Relaxed point defects in Zr2GaC (P63/mmc)

Each is one defect in a periodic cell, named by the atoms that it adds and removes. Nearby atoms may have rearranged, and its site needn't be the most stable one. Unless it was free, the lattice is the bulk crystal's, which may come from another functional.

One interstitial H atom (C18Ga18HZr36), relaxed in r2SCAN with the lattice free:
73
Lattice="5.0013 8.6625 0 5.0013 -8.6625 0 0 0 -14.1299" pbc="T T T"
C 5.003 2.892 -14.127
C 3.34 5.771 -14.127
C 6.665 5.771 -14.127
Zr 5.003 -4.824 -12.891
Zr 3.337 -1.926 -12.867
Zr 6.669 -1.926 -12.867
Zr 1.66 0.966 -12.891
Zr 5.003 0.96 -12.867
Zr 8.346 0.966 -12.891
Zr 3.332 3.847 -12.871
Zr 6.674 3.847 -12.871
Zr 5.003 6.741 -12.871
Ga 5.003 -6.739 -10.605
Ga 3.363 -3.88 -10.605
Ga 6.643 -3.88 -10.605
Ga 5.003 -0.964 -10.605
Ga 1.658 -0.926 -10.605
Ga 8.348 -0.926 -10.605
Ga 3.297 1.914 -10.605
Ga 6.708 1.914 -10.605
Ga 5.003 4.811 -10.605
Zr 5.003 -4.824 -8.319
Zr 3.337 -1.926 -8.342
Zr 6.669 -1.926 -8.342
Zr 1.66 0.966 -8.319
Zr 5.003 0.96 -8.342
Zr 8.346 0.966 -8.319
Zr 3.332 3.847 -8.339
Zr 6.674 3.847 -8.339
Zr 5.003 6.741 -8.339
C 5.003 -8.651 -7.054
C 3.347 -5.783 -7.054
C 6.659 -5.783 -7.054
C 5.003 -2.886 -7.079
C 3.339 -0.003 -7.079
C 6.667 -0.003 -7.079
C 5.003 2.892 -7.083
C 3.34 5.771 -7.083
C 6.665 5.771 -7.083
Zr 3.331 -3.846 -5.818
Zr 6.675 -3.846 -5.818
Zr 1.671 -0.97 -5.818
Zr 5.003 -0.964 -5.798
Zr 8.335 -0.97 -5.818
Zr 3.343 1.925 -5.818
Zr 6.663 1.925 -5.818
Zr 5.003 4.811 -5.8
Zr 5.003 -6.739 -5.711
H 5.003 -6.739 -3.54
Ga 5.003 -4.554 -3.54
Ga 3.289 -1.953 -3.54
Ga 6.717 -1.953 -3.54
Ga 1.894 0.831 -3.54
Ga 8.112 0.831 -3.54
Ga 5.003 1.016 -3.54
Ga 3.279 3.816 -3.54
Ga 6.727 3.816 -3.54
Ga 5.003 6.802 -3.54
Zr 5.003 -6.739 -1.368
Zr 3.331 -3.846 -1.261
Zr 6.675 -3.846 -1.261
Zr 1.671 -0.97 -1.261
Zr 5.003 -0.964 -1.281
Zr 8.335 -0.97 -1.261
Zr 3.343 1.925 -1.261
Zr 6.663 1.925 -1.261
Zr 5.003 4.811 -1.279
C 5.003 -8.651 -0.026
C 3.347 -5.783 -0.026
C 6.659 -5.783 -0.026
C 5.003 -2.886 0
C 3.339 -0.003 0
C 6.667 -0.003 0

One interstitial O atom (C18Ga18OZr36), relaxed in r2SCAN with the lattice free:
73
Lattice="9.9955 0.0056 -0.022 4.9929 -8.6592 -0.022 0.0316 -0.0182 -14.2294" pbc="T T T"
Zr 10.041 -7.763 -13.069
Zr 8.398 -4.83 -13.054
Zr 6.712 -1.963 -13.059
Zr 10.038 -1.99 -13.054
Zr 6.675 -7.718 -13.02
Zr 13.414 -7.732 -13.045
Zr 5.064 -4.888 -13.023
Zr 11.719 -4.854 -12.996
Zr 3.404 -1.952 -13.047
O 5.131 -6.827 -11.928
Ga 11.542 -6.977 -10.736
Ga 8.688 -6.57 -10.738
Ga 9.961 -3.839 -10.736
Ga 6.774 -3.733 -10.716
Ga 3.473 -3.645 -10.714
Ga 1.694 -1.377 -10.716
Ga 8.275 -1.132 -10.716
Ga 5.116 -1.041 -10.718
Ga 4.031 -6.192 -10.498
Zr 6.674 -7.718 -8.467
Zr 11.669 -4.825 -8.47
Zr 10.004 -7.729 -8.413
Zr 13.293 -7.748 -8.391
Zr 5.017 -4.776 -8.369
Zr 8.333 -4.814 -8.428
Zr 3.356 -1.937 -8.391
Zr 6.667 -1.937 -8.376
Zr 9.991 -1.942 -8.428
C 8.312 -8.663 -7.177
C 6.674 -5.803 -7.177
C 10.01 -5.785 -7.169
C 13.329 -5.783 -7.16
C 11.67 -2.908 -7.169
C 0.023 -0.016 -7.156
C 5.006 -2.89 -7.099
C 8.341 -2.904 -7.131
C 6.661 -0.022 -7.099
Zr 5.012 -6.758 -5.905
Zr 8.335 -6.748 -5.914
Zr 11.669 -6.739 -5.903
Zr 3.331 -3.873 -5.881
Zr 6.684 -3.872 -5.869
Zr 10.011 -3.868 -5.909
Zr 1.672 -0.982 -5.892
Zr 8.352 -0.985 -5.869
Zr 4.995 -0.972 -5.848
Ga 6.694 -7.729 -3.631
Ga 10.005 -7.67 -3.62
Ga 13.344 -7.694 -3.638
Ga 8.363 -4.853 -3.614
Ga 4.996 -4.847 -3.616
Ga 11.677 -4.83 -3.614
Ga 3.305 -1.967 -3.598
Ga 6.694 -1.953 -3.608
Ga 10.04 -1.948 -3.614
Zr 5.014 -6.759 -1.375
Zr 5.022 -0.988 -1.362
Zr 8.353 -6.757 -1.338
Zr 11.683 -6.75 -1.334
Zr 3.348 -3.88 -1.312
Zr 6.678 -3.878 -1.346
Zr 10.027 -3.877 -1.338
Zr 1.689 -0.993 -1.316
Zr 8.353 -0.976 -1.346
C 3.365 -5.807 -0.054
C 6.684 -5.809 -0.087
C 10.024 -5.797 -0.069
C 5.022 -2.909 -0.092
C 8.345 -2.906 -0.1
C 0.033 -0.022 -0.065
C 3.359 -0.027 -0.072
C 6.686 -0.026 -0.092
C 1.692 -2.92 -0.047

One interstitial B atom (BC18Ga18Zr36), relaxed in r2SCAN with the lattice free:
73
Lattice="5.0027 8.665 0 5.0027 -8.665 0 0 0 -14.0913" pbc="T T T"
C 3.335 -5.769 -14.066
C 6.673 -5.769 -14.066
C 1.664 -2.875 -14.066
C 8.344 -2.875 -14.066
C 3.334 0.016 -14.066
C 6.675 0.016 -14.066
C 5.004 -8.653 -14.047
Zr 5.004 -4.782 -12.825
Zr 3.354 -1.924 -12.825
Zr 6.654 -1.924 -12.825
Zr 5.004 0.976 -12.822
Zr 3.337 3.863 -12.822
Zr 6.671 3.863 -12.822
Zr 1.649 0.963 -12.736
Zr 8.359 0.963 -12.736
Zr 5.004 6.774 -12.736
B 5.004 -8.653 -10.556
Ga 5.004 -6.483 -10.556
Ga 3.288 -3.867 -10.556
Ga 6.72 -3.867 -10.556
Ga 1.881 -1.073 -10.556
Ga 8.127 -1.073 -10.556
Ga 5.004 -0.895 -10.556
Ga 3.472 2.016 -10.556
Ga 6.536 2.016 -10.556
Ga 5.004 4.669 -10.556
Zr 1.649 0.963 -8.375
Zr 8.359 0.963 -8.375
Zr 5.004 6.774 -8.375
Zr 5.004 -4.782 -8.286
Zr 3.354 -1.924 -8.286
Zr 6.654 -1.924 -8.286
Zr 5.004 0.976 -8.289
Zr 3.337 3.863 -8.289
Zr 6.671 3.863 -8.289
C 5.004 -8.653 -7.064
C 3.335 -5.769 -7.045
C 6.673 -5.769 -7.045
C 1.664 -2.875 -7.045
C 5.004 -2.876 -7.009
C 8.344 -2.875 -7.045
C 3.334 0.016 -7.045
C 6.675 0.016 -7.045
C 5.004 2.9 -7.019
Zr 5.004 -6.74 -5.813
Zr 3.328 -3.844 -5.763
Zr 6.681 -3.844 -5.763
Zr 1.658 -0.945 -5.813
Zr 5.004 -0.941 -5.763
Zr 8.35 -0.945 -5.813
Zr 3.322 1.929 -5.786
Zr 6.687 1.929 -5.786
Zr 5.004 4.843 -5.786
Ga 5.004 -4.874 -3.51
Ga 3.275 -1.878 -3.51
Ga 6.734 -1.878 -3.51
Ga 1.639 0.957 -3.51
Ga 5.004 0.998 -3.51
Ga 8.37 0.957 -3.51
Ga 3.357 3.852 -3.51
Ga 6.652 3.852 -3.51
Ga 5.004 6.787 -3.51
Zr 3.328 -3.844 -1.257
Zr 6.681 -3.844 -1.257
Zr 5.004 -0.941 -1.257
Zr 5.004 -6.74 -1.207
Zr 1.658 -0.944 -1.207
Zr 8.35 -0.944 -1.207
Zr 3.322 1.929 -1.234
Zr 6.687 1.929 -1.234
Zr 5.004 4.843 -1.234
C 5.004 -2.876 -0.011
C 5.004 2.9 -0.001

One interstitial N atom (C18Ga18NZr36), relaxed in r2SCAN with the lattice free:
73
Lattice="9.9968 0.0051 -0.0271 4.994 -8.66 -0.0271 0.0394 -0.0227 -14.2411" pbc="T T T"
C 8.338 -8.666 -14.264
C 11.671 -8.664 -14.272
C 15.006 -8.658 -14.244
C 6.672 -5.783 -14.217
C 10.015 -5.779 -14.224
C 13.326 -5.769 -14.244
C 5.01 -2.893 -14.245
C 8.357 -2.9 -14.216
C 11.679 -2.895 -14.224
Zr 10.009 -7.712 -13.009
Zr 13.342 -7.703 -13.008
Zr 5.013 -4.82 -12.981
Zr 8.347 -4.831 -12.969
Zr 11.677 -4.816 -12.951
Zr 3.354 -1.929 -12.982
Zr 6.676 -1.929 -12.972
Zr 10.024 -1.925 -12.969
Zr 6.682 -7.709 -12.934
Ga 8.351 -6.778 -10.702
Ga 11.693 -6.794 -10.722
Ga 4.999 -6.737 -10.683
Ga 6.655 -3.859 -10.704
Ga 10.013 -3.856 -10.707
Ga 3.401 -3.847 -10.694
Ga 1.716 -0.96 -10.674
Ga 5.022 -0.974 -10.704
Ga 8.337 -0.946 -10.704
Zr 8.35 -4.822 -8.452
Zr 11.711 -4.836 -8.472
Zr 10.018 -1.932 -8.452
Zr 6.686 -7.712 -8.418
Zr 10.029 -7.727 -8.441
Zr 13.361 -7.716 -8.425
Zr 5.033 -4.83 -8.398
Zr 3.376 -1.939 -8.414
Zr 6.687 -1.935 -8.407
C 10.045 -5.782 -7.226
C 1.701 -2.926 -7.198
C 8.36 -2.902 -7.191
C 3.371 -0.021 -7.159
C 5.025 -8.669 -7.139
C 3.391 -5.809 -7.13
C 6.684 -5.795 -7.139
C 5.032 -2.898 -7.144
C 6.692 -0.021 -7.144
Zr 8.409 -6.717 -5.96
Zr 11.691 -6.738 -5.925
Zr 3.352 -3.873 -5.898
Zr 6.712 -3.861 -5.889
Zr 10.039 -3.871 -5.947
Zr 1.691 -1.041 -5.933
Zr 8.367 -0.995 -5.889
Zr 5.037 -6.76 -5.838
Zr 5.024 -0.975 -5.839
Ga 7.497 -8.18 -3.86
Ga 12.978 -7.895 -3.598
Ga 10.123 -7.522 -3.608
Ga 11.584 -4.763 -3.595
Ga 8.433 -4.653 -3.603
Ga 4.997 -4.409 -3.571
Ga 3.246 -2.123 -3.58
Ga 9.913 -2.089 -3.603
Ga 6.723 -1.956 -3.574
N 6.545 -7.63 -2.361
Zr 5.023 -6.751 -1.304
Zr 8.244 -6.738 -1.312
Zr 11.639 -6.696 -1.266
Zr 4.992 -0.957 -1.302
Zr 1.628 -0.888 -1.285
Zr 3.289 -3.849 -1.239
Zr 6.656 -3.808 -1.249
Zr 9.977 -3.835 -1.247
Zr 8.293 -0.972 -1.249

One interstitial F atom (C18FGa18Zr36), relaxed in r2SCAN with the lattice free:
73
Lattice="5.0117 8.6805 0 5.0117 -8.6805 0 0 0 -14.1393" pbc="T T T"
C 1.672 -2.884 -14.098
C 8.351 -2.884 -14.098
C 5.011 2.9 -14.098
Zr 5.011 -4.826 -12.927
Zr 3.352 -1.914 -12.881
Zr 6.671 -1.914 -12.881
Zr 1.66 0.979 -12.927
Zr 5.011 0.961 -12.881
Zr 8.363 0.979 -12.927
Zr 3.329 3.86 -12.858
Zr 6.694 3.86 -12.858
Zr 5.011 6.774 -12.858
Ga 5.011 -6.743 -10.62
Ga 3.414 -3.894 -10.62
Ga 6.609 -3.894 -10.62
Ga 5.011 -0.956 -10.62
Ga 1.668 -0.871 -10.62
Ga 8.354 -0.871 -10.62
Ga 3.266 1.897 -10.62
Ga 6.757 1.897 -10.62
Ga 5.011 4.831 -10.62
Zr 3.352 -1.914 -8.358
Zr 6.671 -1.914 -8.358
Zr 5.011 0.961 -8.358
Zr 3.329 3.86 -8.381
Zr 6.694 3.86 -8.381
Zr 5.011 6.774 -8.381
Zr 5.011 -4.826 -8.313
Zr 1.66 0.979 -8.313
Zr 8.363 0.979 -8.313
C 1.672 -2.884 -7.142
C 5.011 -2.875 -7.1
C 8.351 -2.884 -7.142
C 3.35 0.004 -7.1
C 6.673 0.004 -7.1
C 5.011 2.9 -7.142
C 5.011 -8.648 -7.039
C 3.361 -5.79 -7.039
C 6.662 -5.79 -7.039
Zr 5.011 4.831 -5.884
Zr 3.317 -3.834 -5.846
Zr 6.706 -3.834 -5.846
Zr 1.671 -0.984 -5.846
Zr 5.011 -0.956 -5.768
Zr 8.351 -0.984 -5.846
Zr 3.366 1.951 -5.846
Zr 6.657 1.951 -5.846
Zr 5.011 -6.743 -5.685
F 5.011 -6.743 -3.55
Ga 5.011 -3.948 -3.55
Ga 3.152 -2.029 -3.55
Ga 6.871 -2.029 -3.55
Ga 2.42 0.54 -3.55
Ga 7.602 0.54 -3.55
Ga 5.011 1.191 -3.55
Ga 3.488 3.952 -3.55
Ga 6.535 3.952 -3.55
Ga 5.011 6.59 -3.55
Zr 5.011 -6.743 -1.416
Zr 3.317 -3.834 -1.254
Zr 6.706 -3.834 -1.254
Zr 1.671 -0.984 -1.254
Zr 5.011 -0.956 -1.333
Zr 8.351 -0.984 -1.254
Zr 3.366 1.951 -1.254
Zr 6.657 1.951 -1.254
Zr 5.011 4.831 -1.216
C 5.011 -8.648 -0.062
C 3.361 -5.79 -0.062
C 6.662 -5.79 -0.062
C 5.011 -2.875 0
C 3.35 0.004 0
C 6.673 0.004 0

One interstitial Cl atom (C18ClGa18Zr36), relaxed in r2SCAN with the lattice free:
73
Lattice="5.0191 8.6933 0 5.0197 -8.6937 0 0.0001 -0.0001 -14.0817" pbc="T T T"
C 4.958 -2.947 -14.059
C 8.295 -2.937 -14.077
C 6.636 -0.042 -14.059
Zr 1.621 0.916 -12.965
Zr 4.98 -4.905 -12.856
Zr 3.273 -1.958 -12.857
Zr 4.936 0.923 -12.857
Zr 8.342 0.918 -12.856
Zr 3.276 3.805 -12.872
Zr 6.64 3.814 -12.851
Zr 4.966 6.731 -12.872
Zr 6.636 -1.979 -12.808
Ga 5.059 -6.864 -10.605
Ga 6.639 -3.989 -10.605
Ga 3.339 -3.904 -10.605
Ga 4.89 -0.971 -10.605
Ga 8.378 -0.977 -10.605
Ga 1.609 -0.907 -10.605
Ga 3.194 1.839 -10.605
Ga 6.655 1.838 -10.605
Ga 4.915 4.81 -10.605
Zr 4.98 -4.905 -8.353
Zr 3.273 -1.958 -8.352
Zr 6.636 -1.979 -8.402
Zr 4.936 0.923 -8.352
Zr 8.342 0.918 -8.353
Zr 6.64 3.814 -8.358
Zr 3.276 3.805 -8.337
Zr 4.966 6.731 -8.337
Zr 1.622 0.916 -8.244
C 4.958 -2.948 -7.15
C 6.636 -0.042 -7.15
C 8.295 -2.937 -7.132
C 4.953 2.847 -7.125
C 8.325 2.841 -7.09
C 6.634 5.759 -7.125
C 6.649 -5.852 -7.016
C 9.996 -0.054 -7.016
C 3.281 -0.042 -7.008
Zr 3.31 -3.903 -5.873
Zr 6.611 -3.883 -5.851
Zr 4.993 -1.031 -5.877
Zr 8.273 -1.006 -5.851
Zr 6.639 1.863 -5.873
Zr 4.949 4.79 -5.852
Zr 4.928 -6.788 -5.777
Zr 1.62 -1.089 -5.758
Zr 3.357 1.92 -5.758
Ga 4.859 -4.781 -3.564
Ga 3.814 -2.179 -3.564
Ga 6.678 -2.003 -3.564
Ga 5.398 0.565 -3.564
Cl 1.726 0.856 -3.562
Ga 8.174 0.961 -3.564
Ga 5.453 3.067 -3.564
Ga 3.115 4.172 -3.564
Ga 6.693 5.215 -3.564
Ga 4.567 6.688 -3.564
Zr 4.927 -6.788 -1.351
Zr 1.619 -1.089 -1.37
Zr 3.357 1.92 -1.37
Zr 3.309 -3.903 -1.255
Zr 6.611 -3.883 -1.277
Zr 4.993 -1.031 -1.251
Zr 8.272 -1.006 -1.277
Zr 6.639 1.864 -1.255
Zr 4.949 4.791 -1.276
C 6.649 -5.852 -0.112
C 9.996 -0.054 -0.112
C 3.28 -0.042 -0.12
C 4.953 2.847 -0.003
C 8.325 2.841 -0.038
C 6.634 5.759 -0.003

One interstitial P atom (C18Ga18PZr36), relaxed in r2SCAN with the lattice free:
73
Lattice="5.0149 8.686 0 5.0204 -8.6892 0 0 0 -14.0472" pbc="T T T"
C 8.304 -2.977 -14.029
C 3.283 -0.079 -13.985
C 6.626 -0.071 -13.986
C 9.981 -0.072 -14.029
C 4.962 2.828 -13.985
Zr 4.97 -4.906 -12.895
Zr 3.301 -2.041 -12.8
Zr 6.628 -2.03 -12.805
Zr 1.593 0.909 -12.799
Zr 8.324 0.906 -12.805
Zr 3.261 3.797 -12.799
Zr 6.67 3.793 -12.8
Zr 4.968 6.677 -12.799
Zr 4.961 0.89 -12.715
Ga 4.964 -6.717 -10.539
Ga 3.387 -3.992 -10.539
Ga 6.536 -3.995 -10.539
Ga 4.952 -1.158 -10.539
Ga 1.662 -1.049 -10.539
Ga 8.288 -1.03 -10.539
Ga 3.182 1.917 -10.539
Ga 6.731 1.922 -10.539
Ga 4.991 4.716 -10.539
Zr 4.961 0.89 -8.362
Zr 3.301 -2.041 -8.277
Zr 6.628 -2.03 -8.272
Zr 1.593 0.909 -8.279
Zr 8.324 0.906 -8.272
Zr 3.261 3.797 -8.279
Zr 6.67 3.793 -8.277
Zr 4.968 6.677 -8.278
Zr 4.97 -4.906 -8.182
C 3.283 -0.079 -7.093
C 6.626 -0.071 -7.091
C 4.962 2.828 -7.093
C 8.304 -2.977 -7.048
C 9.981 -0.072 -7.048
C 6.648 5.707 -6.998
C 6.627 -5.862 -6.946
C 4.973 -2.984 -6.95
C 8.322 2.817 -6.95
Zr 1.644 -1.029 -5.789
Zr 4.947 -1.002 -5.809
Zr 8.289 -1.031 -5.788
Zr 3.325 1.835 -5.825
Zr 6.593 1.848 -5.809
Zr 4.965 4.722 -5.789
Zr 3.301 -3.942 -5.661
Zr 4.97 -6.858 -5.642
Zr 6.661 -3.929 -5.642
P 4.989 -4.916 -3.515
Ga 3.289 -1.864 -3.515
Ga 6.429 -1.688 -3.515
Ga 2.079 0.778 -3.515
Ga 4.995 0.871 -3.515
Ga 7.928 0.908 -3.515
Ga 3.617 3.442 -3.515
Ga 6.51 3.715 -3.515
Ga 3.76 5.939 -3.515
Ga 5.003 8.092 -3.515
Zr 4.97 -6.858 -1.388
Zr 3.301 -3.942 -1.369
Zr 6.661 -3.929 -1.388
Zr 1.644 -1.029 -1.241
Zr 4.947 -1.002 -1.221
Zr 8.289 -1.031 -1.242
Zr 3.325 1.835 -1.205
Zr 6.593 1.849 -1.221
Zr 4.965 4.722 -1.241
C 6.627 -5.862 -0.084
C 4.973 -2.984 -0.08
C 8.322 2.817 -0.08
C 6.648 5.707 -0.032

One interstitial Co atom (C18CoGa18Zr36, net moment 1.1 μB), relaxed in r2SCAN with the lattice free:
73
Lattice="5.0066 8.6632 0 5.004 -8.6617 0 0 0 -14.1721" pbc="T T T"
C 3.318 -5.734 -14.152
C 1.657 -2.845 -14.165
C 6.663 0.04 -14.151
C 4.99 -8.623 -14.132
C 4.998 2.92 -14.146
Zr 5.017 -4.787 -12.928
Zr 3.354 -1.897 -12.885
Zr 6.671 -1.906 -12.918
Zr 1.677 1.002 -12.872
Zr 4.976 0.989 -12.866
Zr 8.327 1.01 -12.885
Zr 3.302 3.887 -12.933
Zr 6.655 3.919 -12.855
Zr 4.98 6.77 -12.878
Ga 5.047 -6.743 -10.609
Ga 3.504 -4.16 -10.609
Ga 6.607 -3.802 -10.609
Ga 1.653 -2.349 -10.609
Ga 5.153 -1 -10.609
Ga 8.19 -0.853 -10.609
Co 2.767 -0.258 -10.609
Ga 6.691 1.984 -10.609
Ga 3.283 2.119 -10.609
Ga 4.629 4.813 -10.609
Zr 4.976 0.989 -8.351
Zr 6.655 3.919 -8.363
Zr 5.017 -4.787 -8.29
Zr 3.354 -1.897 -8.333
Zr 6.671 -1.906 -8.299
Zr 1.677 1.002 -8.345
Zr 8.327 1.01 -8.332
Zr 3.302 3.887 -8.284
Zr 4.98 6.77 -8.339
C 4.99 -8.623 -7.086
C 3.318 -5.734 -7.066
C 1.657 -2.845 -7.052
C 6.663 0.04 -7.066
C 4.998 2.92 -7.072
C 6.663 -5.751 -7.026
C 5.008 -2.859 -7.031
C 8.338 -2.85 -7.037
C 3.334 0.027 -7.046
Zr 4.989 -6.713 -5.796
Zr 3.32 -3.812 -5.805
Zr 6.667 -3.817 -5.758
Zr 1.659 -0.928 -5.819
Zr 4.999 -0.924 -5.797
Zr 8.338 -0.918 -5.802
Zr 3.336 1.949 -5.795
Zr 6.658 1.966 -5.825
Zr 5.007 4.846 -5.803
Ga 4.946 -4.797 -3.523
Ga 3.307 -1.877 -3.523
Ga 6.686 -1.842 -3.523
Ga 1.652 0.983 -3.523
Ga 5.025 1.008 -3.523
Ga 8.309 1.002 -3.523
Ga 3.375 3.857 -3.523
Ga 6.677 3.86 -3.523
Ga 5.007 6.791 -3.523
Zr 6.667 -3.817 -1.287
Zr 3.336 1.949 -1.25
Zr 4.989 -6.713 -1.249
Zr 3.32 -3.812 -1.24
Zr 1.659 -0.928 -1.226
Zr 4.999 -0.924 -1.248
Zr 8.338 -0.918 -1.244
Zr 6.658 1.966 -1.22
Zr 5.007 4.846 -1.242
C 6.663 -5.751 -0.019
C 5.008 -2.859 -0.014
C 8.338 -2.85 -0.009
C 3.334 0.027 0.001
